Relaxed structures from a DFT study of Si on C's site near the interface of SiO2 on the polar faces of 4H-SiC

They can include metastable forms and reference structures, such as a clean host or a free molecule. Learned potentials proposed many of the starting structures, and made any amorphous part.

A periodic cell (C181H16O126Si241, charge +1, net moment 1 μB), relaxed in HSE06:
564
Lattice="10.6704 11.089 0 -11.524 11.089 0 -0.8096 0.6209 25.9901" pbc="T T T"
C 4.06 4.635 0.511
C 3.632 15.722 0.51
C 3.168 7.627 0.633
C 2.741 18.712 0.633
C 0.969 5.301 0.729
C -4.941 6.861 0.707
C 6.155 6.865 0.709
C -2.822 9.029 0.708
C 8.273 9.032 0.711
C -3.559 12.134 0.735
C 7.536 12.136 0.741
C -6.591 12.724 0.651
C 4.507 12.722 0.658
C 0.542 16.389 0.73
C 1.885 2.381 0.765
C -1.085 3.052 0.799
C -1.913 6.067 0.814
C 0.183 8.289 0.814
C -5.792 9.816 0.784
C 5.305 9.818 0.791
C -8.781 10.56 0.764
C 2.318 10.561 0.769
C -0.671 11.201 0.775
C 10.423 11.203 0.775
C 1.461 13.47 0.771
C -1.509 14.14 0.798
C -4.491 14.981 0.781
C 6.605 14.978 0.787
C -2.34 17.158 0.809
C -0.247 19.379 0.809
Si 2.751 5.855 1.172
Si -7.898 13.988 1.233
Si 3.201 13.987 1.24
Si 2.325 16.94 1.174
Si -6.221 8.084 1.331
Si 4.875 8.087 1.338
Si 1.895 8.82 1.35
Si -4.062 10.325 1.27
Si 7.034 10.327 1.279
Si -4.927 13.265 1.348
Si -5.788 16.221 1.295
Si 5.309 16.218 1.297
Si 1.466 19.907 1.343
Si 0.604 3.579 1.388
Si -2.361 4.32 1.397
Si -0.226 6.585 1.442
Si -3.244 7.321 1.353
Si -1.115 9.499 1.383
Si -7.064 11.043 1.359
Si 4.034 11.044 1.369
Si -10.067 11.751 1.383
Si 1.033 11.751 1.388
Si 6.169 13.264 1.359
Si 0.181 14.668 1.392
Si -2.786 15.411 1.39
Si -0.654 17.674 1.44
Si -3.671 18.411 1.353
Si -1.544 20.589 1.383
Si -1.889 12.452 1.5
Si 9.205 12.455 1.506
C 2.75 5.848 3.123
C 2.324 16.931 3.127
C -3.222 7.319 3.237
C -6.218 8.068 3.214
C 4.877 8.073 3.222
C 1.905 8.807 3.238
C -4.061 10.311 3.189
C 7.035 10.313 3.198
C -7.063 11.034 3.238
C 4.036 11.036 3.248
C -4.927 13.242 3.234
C 6.168 13.24 3.244
C -7.906 13.99 3.16
C 3.194 13.987 3.167
C -5.796 16.204 3.195
C 5.301 16.199 3.198
C -3.648 18.409 3.238
C 1.475 19.893 3.23
C 0.615 3.609 3.264
C -2.363 4.357 3.269
C -0.222 6.572 3.295
C -1.098 9.521 3.265
C -10.057 11.757 3.262
C 1.043 11.757 3.267
C -1.918 12.474 3.333
C 9.176 12.477 3.341
C 0.193 14.698 3.269
C -2.787 15.451 3.261
C -0.648 17.661 3.293
C -1.524 20.611 3.265
Si 2.335 4.133 3.807
Si 4.447 6.343 3.821
Si -4.506 8.571 3.832
Si 6.591 8.573 3.836
Si -7.493 9.299 3.848
Si -5.351 11.516 3.846
Si -8.341 12.268 3.844
Si -6.214 14.481 3.828
Si 4.883 14.475 3.844
Si 1.916 15.214 3.821
Si 4.021 17.428 3.82
Si 1.07 18.16 3.848
Si 0.211 1.896 3.922
Si -0.654 4.845 3.892
Si -3.661 5.595 3.854
Si 1.496 7.075 3.85
Si -1.517 7.804 3.889
Si 3.606 9.308 3.867
Si 0.618 10.027 3.881
Si -2.372 10.75 3.897
Si 8.726 10.751 3.902
Si 5.745 11.518 3.864
Si 2.759 12.268 3.858
Si -0.214 12.984 3.92
Si -3.217 13.725 3.872
Si 7.871 13.722 3.893
Si -1.078 15.934 3.89
Si -4.087 16.685 3.852
Si -1.943 18.894 3.889
Si 0.192 21.115 3.879
C 2.331 4.141 5.71
C -3.657 5.596 5.747
C 4.453 6.345 5.729
C 1.491 7.079 5.747
C -4.509 8.566 5.735
C 6.59 8.566 5.737
C -7.493 9.286 5.735
C -5.351 11.505 5.737
C -8.34 12.263 5.745
C -3.208 13.727 5.746
C -6.21 14.475 5.727
C 4.887 14.467 5.744
C 1.918 15.213 5.733
C -4.082 16.686 5.747
C 4.027 17.428 5.725
C 1.067 18.16 5.745
C 0.203 1.899 5.798
C -0.658 4.852 5.771
C -1.515 7.809 5.772
C 3.607 9.305 5.762
C 0.62 10.031 5.776
C -2.375 10.755 5.78
C 8.725 10.755 5.783
C 5.744 11.505 5.756
C 2.759 12.261 5.761
C -0.223 12.986 5.795
C 7.871 13.721 5.774
C -1.078 15.94 5.77
C -1.939 18.897 5.773
C 0.197 21.12 5.777
Si -7.064 11.002 6.337
Si -4.914 13.235 6.319
Si -7.928 14.002 6.334
Si 0.638 3.634 6.375
Si -2.371 4.362 6.371
Si 2.759 5.851 6.375
Si -0.217 6.581 6.368
Si -3.234 7.328 6.36
Si -6.213 8.06 6.361
Si 4.885 8.069 6.369
Si 1.906 8.801 6.387
Si -1.087 9.532 6.396
Si -4.084 10.278 6.39
Si 7.016 10.278 6.395
Si 4.039 11.026 6.388
Si -10.038 11.759 6.401
Si 1.058 11.758 6.4
Si -1.94 12.485 6.375
Si 9.154 12.485 6.385
Si 6.16 13.225 6.376
Si 3.188 13.98 6.384
Si 0.216 14.718 6.376
Si -2.792 15.453 6.363
Si -5.795 16.202 6.356
Si 5.302 16.196 6.356
Si 2.337 16.93 6.378
Si -0.641 17.668 6.366
Si -3.659 18.419 6.36
Si 1.482 19.882 6.381
Si -1.512 20.622 6.398
C -2.367 4.36 8.25
C -0.214 6.587 8.246
C -3.237 7.335 8.238
C -7.066 10.984 8.22
C -4.902 13.23 8.188
C -7.935 14.009 8.218
C -2.788 15.448 8.249
C 5.3 16.196 8.24
C -0.636 17.671 8.244
C -3.661 18.424 8.239
C 0.644 3.636 8.257
C 2.754 5.852 8.277
C -6.211 8.056 8.261
C 4.887 8.066 8.267
C -9.187 8.793 8.276
C 1.905 8.804 8.278
C -1.088 9.538 8.283
C -4.086 10.283 8.294
C 7.017 10.281 8.287
C 4.037 11.022 8.286
C -10.035 11.764 8.301
C 1.055 11.762 8.291
C -1.943 12.482 8.254
C 9.155 12.482 8.259
C 6.157 13.213 8.258
C 3.189 13.973 8.284
C 0.221 14.717 8.256
C -5.798 16.201 8.251
C 2.334 16.927 8.277
C -1.508 20.627 8.284
Si -6.636 12.745 8.67
Si -1.059 3.11 8.846
Si -1.935 6.117 8.823
Si -1.478 14.195 8.842
Si -4.525 14.949 8.819
Si 6.565 14.943 8.833
Si -2.358 17.208 8.818
Si 1.049 5.355 8.91
Si -4.932 6.821 8.885
Si -7.907 7.558 8.913
Si 3.186 7.577 8.914
Si 0.198 8.305 8.899
Si -2.8 9.046 8.903
Si -5.792 9.77 8.914
Si 5.312 9.787 8.92
Si -8.758 10.516 8.906
Si 2.335 10.527 8.913
Si -11.756 11.27 8.909
Si -0.658 11.266 8.902
Si -3.645 12.013 8.899
Si 7.451 12.007 8.914
Si 4.459 12.74 8.938
Si -9.612 13.503 8.917
Si 1.487 13.491 8.921
Si -7.501 15.71 8.912
Si 3.609 15.693 8.914
Si 0.629 16.435 8.906
Si -5.359 17.926 8.889
Si -0.227 19.389 8.896
Si -3.224 20.139 8.901
C -1.058 3.097 10.707
C -1.935 6.122 10.671
C -1.465 14.182 10.708
C 6.556 14.924 10.683
C -4.527 14.961 10.688
C -2.356 17.219 10.671
C 1.044 5.356 10.823
C -4.921 6.794 10.782
C -7.904 7.552 10.823
C 3.185 7.605 10.821
C 0.194 8.301 10.791
C -2.799 9.043 10.8
C -5.767 9.699 10.832
C 5.314 9.789 10.825
C -8.79 10.486 10.809
C 2.332 10.536 10.801
C -11.756 11.278 10.802
C -0.652 11.269 10.796
C -3.611 12.003 10.831
C 7.457 12.008 10.825
C -9.65 13.522 10.84
C 1.485 13.501 10.827
C 3.612 15.69 10.822
C -7.514 15.784 10.833
C 0.625 16.429 10.816
C -5.356 17.928 10.787
C -0.241 19.375 10.788
C -3.224 20.137 10.796
Si -6.672 12.738 10.881
C 4.457 12.738 10.867
Si -2.374 4.357 11.091
Si -2.755 15.467 11.098
Si -5.323 5.07 11.389
Si -0.265 6.571 11.4
Si -3.215 7.291 11.388
Si 1.891 8.822 11.42
Si -1.082 9.54 11.397
Si 7.023 10.282 11.44
Si -10.045 11.768 11.419
Si 1.059 11.77 11.409
Si -5.763 16.205 11.402
Si -0.679 17.649 11.395
Si -3.64 18.397 11.387
Si 1.453 19.849 11.428
Si -1.508 20.634 11.395
Si -1.509 1.426 11.455
Si 0.566 3.644 11.467
Si 2.739 5.908 11.464
Si -6.183 7.994 11.471
Si 4.899 8.073 11.465
Si -4.075 10.261 11.453
Si 4.027 11.001 11.481
Si -1.884 12.51 11.466
Si 6.183 13.246 11.45
Si 3.179 13.986 11.501
Si 0.189 14.712 11.456
Si 2.339 16.918 11.454
Si -7.105 10.73 11.622
Si -4.619 13.352 11.609
Si -8.089 14.209 11.661
C -2.362 4.339 12.815
C -2.788 15.412 12.825
C -5.281 5.069 13.268
C -0.29 6.537 13.301
C -3.2 7.264 13.282
C 1.874 8.809 13.293
C -1.082 9.559 13.266
C -4.078 10.274 13.336
C 7.023 10.278 13.327
C -10.042 11.768 13.273
C 1.053 11.77 13.264
C -5.708 16.175 13.279
C -0.713 17.619 13.292
C -3.62 18.358 13.28
C 1.448 19.869 13.305
C -1.505 20.647 13.262
C -1.513 1.451 13.43
C 0.551 3.633 13.421
C 2.77 5.876 13.376
C -6.181 8.033 13.418
C 4.918 8.06 13.405
C 4.023 10.981 13.403
C -1.931 12.54 13.442
C 6.197 13.261 13.381
C 0.139 14.715 13.406
C 2.356 16.937 13.358
C -7.089 10.919 13.506
C -4.874 13.271 13.475
C 3.157 14.006 13.462
C -7.981 14.058 13.58
Si -3.465 5.431 13.792
Si -1.508 7.815 13.849
Si -1.316 15.89 13.842
Si -3.88 16.534 13.796
Si -1.926 18.906 13.844
Si -2.743 2.88 13.873
Si -0.916 4.799 13.852
Si -6.544 6.276 13.931
Si 4.545 6.312 13.933
Si 1.408 7.094 13.907
Si -10.48 10.04 13.889
Si 0.616 10.053 13.888
Si -2.364 10.768 13.939
Si 8.73 10.773 13.931
Si -3.125 13.983 13.945
Si 0.992 18.143 13.904
Si 0.22 1.874 14.001
Si -4.437 8.51 13.967
Si 6.665 8.528 13.96
Si 3.554 9.222 14.036
Si -5.35 11.489 14.008
Si 5.746 11.516 13.971
Si -8.374 12.231 13.999
Si 2.739 12.234 13.965
Si -0.188 12.964 13.999
Si -6.177 14.529 14.009
Si 4.925 14.494 13.964
Si 1.823 15.277 14.045
Si 2.2 4.236 14.11
Si -7.554 9.164 14.097
C -2.386 4.406 15.133
C -2.77 15.53 15.148
H 1.244 7.179 15.353
H 0.832 18.2 15.352
O -1.566 7.944 15.477
O -10.432 10.208 15.531
O 0.662 10.225 15.53
O -1.983 19.029 15.473
O -6.318 6.137 15.557
O 4.784 6.175 15.557
O -4.112 8.556 15.593
O 6.995 8.556 15.587
O 3.319 8.946 15.649
O -2.369 10.508 15.565
O 8.738 10.506 15.558
O -5.458 11.521 15.615
O 5.639 11.529 15.586
O -8.582 12.108 15.623
O 2.527 12.113 15.592
O -5.985 14.749 15.627
O 5.089 14.704 15.592
O 0.424 1.652 15.657
O 1.89 4.549 15.701
O -7.799 8.869 15.694
O 0.008 12.758 15.655
O 1.557 15.561 15.657
Si -2.618 8.997 16.134
Si -3.035 20.087 16.128
H -2.405 4.446 16.218
Si -10.01 11.622 16.237
Si 1.103 11.638 16.226
H -2.777 15.582 16.232
Si -6.361 16.03 16.547
Si 4.749 15.98 16.527
H -0.706 1.783 17.095
Si 2.36 5.17 17.131
O 2.424 6.78 17.11
Si 3.072 8.268 17.119
H -1.116 12.887 17.112
Si 1.96 16.187 17.107
O 1.994 17.801 17.129
Si -8.045 8.204 17.166
Si -5.31 11.83 17.18
Si 5.791 11.84 17.152
O -4.074 12.85 17.338
O 7.023 12.864 17.328
O 3.441 15.624 17.403
O -7.686 15.668 17.388
O -4.843 5.268 17.66
O -2.361 8.941 17.699
O 4.457 12.554 17.745
O -5.292 16.401 17.688
O -2.776 20.026 17.694
O -6.585 8.167 17.841
O 4.532 8.196 17.788
O -9.888 11.473 17.833
O 1.216 11.51 17.825
O -6.642 12.554 17.76
O -5.052 10.393 17.887
O 6.062 10.41 17.872
O -1.083 1.554 17.953
O -1.507 12.65 17.96
O -9.044 9.07 18.095
O 2.086 9.129 18.065
O 1.063 15.628 18.327
O 1.49 4.622 18.374
Si -2.921 13.25 18.398
Si 8.175 13.249 18.393
O -2.391 3.782 18.515
O -2.832 14.873 18.507
Si 5.568 9.074 18.647
O -2.159 6.48 18.718
Si -5.538 9.059 18.673
O -2.592 17.566 18.716
Si -2.718 7.985 18.948
Si 1.472 10.339 18.947
Si -3.145 19.075 18.943
Si -9.636 10.307 18.959
O -4.755 19.165 19.049
O -4.328 8.068 19.064
Si -6.989 13.311 19.155
Si 4.125 13.299 19.15
Si -5.23 5.033 19.258
O -8.55 13.702 19.273
O 2.563 13.676 19.296
Si -5.664 16.136 19.284
O -6.065 14.583 19.421
O 5.048 14.57 19.424
Si -2.411 5.073 19.494
Si -2.84 16.16 19.494
Si 1.876 3.716 19.676
H -6.283 5.929 19.726
O 0.062 10.029 19.656
Si 1.451 14.775 19.664
O -0.376 21.109 19.672
O 7.745 12.549 19.785
O -3.353 12.553 19.79
H -6.711 17.027 19.774
O 4.841 9.548 19.992
O -6.246 9.557 20.019
O -3.887 5.229 20.138
O 0.523 3.007 20.207
O -8.598 10.655 20.172
O 2.502 10.675 20.171
O 0.099 14.073 20.209
O -4.311 16.313 20.152
O -2.052 8.599 20.268
O 4.545 12.242 20.284
O -6.585 12.256 20.299
O -2.488 19.681 20.271
O -1.737 15.931 20.641
O -1.321 4.851 20.655
Si -7.054 10.769 20.689
Si 4.052 10.764 20.677
Si -1.008 9.694 20.82
Si -1.448 20.776 20.831
O 2.439 4.646 20.904
O 1.999 15.74 20.873
Si -0.523 3.6 21.306
O -1.851 10.981 21.317
O 9.234 10.974 21.324
Si -2.853 12.253 21.29
Si 8.239 12.254 21.287
Si -0.944 14.681 21.302
O -1.564 2.46 21.743
O -1.993 13.552 21.748
O 1.053 6.695 21.768
O 0.629 17.786 21.762
O -0.235 9.016 22.07
O -0.674 20.099 22.082
Si 1.649 5.246 22.192
O -6.59 10.69 22.238
O 4.516 10.678 22.226
O -4.179 12.022 22.21
O 6.915 12.028 22.21
Si 1.227 16.334 22.175
O 0.404 4.221 22.501
O -0.016 15.309 22.492
Si 0.196 7.637 22.766
Si -0.23 18.719 22.765
Si -5.474 11.532 23.074
Si 5.62 11.528 23.07
O -1.125 6.796 23.224
O -1.548 17.873 23.219
O 2.525 5.506 23.526
O 2.11 16.584 23.507
O -6.292 12.669 23.848
O 4.793 12.657 23.845
O 0.721 19.002 24.05
O -2.268 4.464 24.126
O 1.145 7.927 24.05
O -2.693 15.551 24.125
O -7.415 14.792 24.235
O 3.695 14.79 24.241
O -1.342 2.035 24.338
O -6.021 5.995 24.322
O -7.163 8.186 24.283
O -4.422 8.25 24.297
O 3.934 8.187 24.283
O -8.723 10.114 24.344
O 2.385 10.122 24.349
O -4.932 10.655 24.305
O 6.164 10.654 24.302
O 0.001 11.246 24.35
O -11.1 11.254 24.347
O -1.758 13.123 24.338
O -6.45 17.085 24.325
O -4.848 19.338 24.3
O -2.386 10.38 24.354
O -8.894 12.668 24.375
O 2.198 12.677 24.384
O -2.814 21.469 24.357
Si -1.507 5.879 24.489
Si -1.931 16.964 24.489
Si -7.846 16.267 24.617
Si 3.254 16.264 24.612
Si -5.779 7.516 24.83
Si 5.316 7.518 24.832
Si -8.659 8.561 24.773
Si 2.44 8.568 24.774
Si -3.782 9.675 24.844
Si 7.313 9.677 24.847
Si -7.445 13.296 24.757
Si 3.652 13.294 24.762
Si -9.6 11.323 24.912
Si 1.5 11.325 24.917
Si -1.462 11.629 24.903
Si 9.63 11.632 24.903
Si -2.303 3.124 25.066
Si -2.722 14.211 25.065
O -0.101 5.667 25.309
O -0.526 16.752 25.311
O -2.543 6.766 25.373
O -4.07 13.231 25.352
O 7.019 13.233 25.357
O -2.965 17.858 25.369
H 0.992 3.01 25.661
H -0.645 8.865 25.71
H -6.631 10.446 25.682
H 4.466 10.45 25.689
H 0.569 14.099 25.667
H -5.271 15.592 25.677
H 5.826 15.585 25.683
H -1.08 19.954 25.705
